Relaxed crystal structures

Lu4PtGa12 (Im-3m), relaxed in r2SCAN:
{"group": "Im-3m", "cell": {"a": 8.455}, "sites": [["Lu", "8c", 0.25, 0.25, 0.25], ["Pt", "2a", 0, 0, 0], ["Ga", "12d", 0.25, 0, 0.5], ["Ga", "12e", 0.298, 0, 0]]}

Sc4PtGa12 (Im-3m), relaxed in r2SCAN:
{"group": "Im-3m", "cell": {"a": 8.334}, "sites": [["Sc", "8c", 0.25, 0.25, 0.25], ["Pt", "2a", 0, 0, 0], ["Ga", "12d", 0.25, 0, 0.5], ["Ga", "12e", 0.2975, 0, 0]]}

Rh4PtGa12 (Amm2), relaxed in r2SCAN:
{"group": "Amm2", "cell": {"a": 6.727, "b": 9.204, "c": 9.239}, "sites": [["Rh", "4d", 0, 0.3403, 0], ["Rh", "2b", 0.5, 0, 0.1578], ["Rh", "2b", 0.5, 0, 0.8312], ["Pt", "2a", 0, 0, 0.1185], ["Ga", "4d", 0, 0.2458, 0.2485], ["Ga", "4e", 0.5, 0.2544, 0.2321], ["Ga", "8f", 0.2639, 0.1517, 0.9858], ["Ga", "4c", 0.2427, 0, 0.35], ["Ga", "4c", 0.2335, 0, 0.6474]]}

Y4IrGa12 (Im-3m), relaxed in r2SCAN:
{"group": "Im-3m", "cell": {"a": 8.56}, "sites": [["Y", "8c", 0.25, 0.25, 0.25], ["Ir", "2a", 0, 0, 0], ["Ga", "12d", 0.25, 0, 0.5], ["Ga", "12e", 0.2938, 0, 0]]}

Gd4PtGa12 (Im-3m), relaxed in r2SCAN:
{"group": "Im-3m", "cell": {"a": 8.609}, "sites": [["Gd", "8c", 0.25, 0.25, 0.25], ["Pt", "2a", 0, 0, 0], ["Ga", "12d", 0.25, 0, 0.5], ["Ga", "12e", 0.2979, 0, 0]]}

Zr4PtGa12 (Im-3m), relaxed in r2SCAN:
{"group": "Im-3m", "cell": {"a": 8.324}, "sites": [["Zr", "8c", 0.25, 0.25, 0.25], ["Pt", "2a", 0, 0, 0], ["Ga", "12d", 0.25, 0, 0.5], ["Ga", "12e", 0.2998, 0, 0]]}

Y4RhGa12 (Im-3m), relaxed in r2SCAN:
{"group": "Im-3m", "cell": {"a": 8.56}, "sites": [["Y", "8c", 0.25, 0.25, 0.25], ["Rh", "2a", 0, 0, 0], ["Ga", "12d", 0.25, 0, 0.5], ["Ga", "12e", 0.2926, 0, 0]]}

Y4PtGa12 (Im-3m), relaxed in PBE:
{"group": "Im-3m", "cell": {"a": 8.65}, "sites": [["Y", "8c", 0.25, 0.25, 0.25], ["Pt", "2a", 0, 0, 0], ["Ga", "12d", 0.25, 0, 0.5], ["Ga", "12e", 0.2974, 0, 0]]}
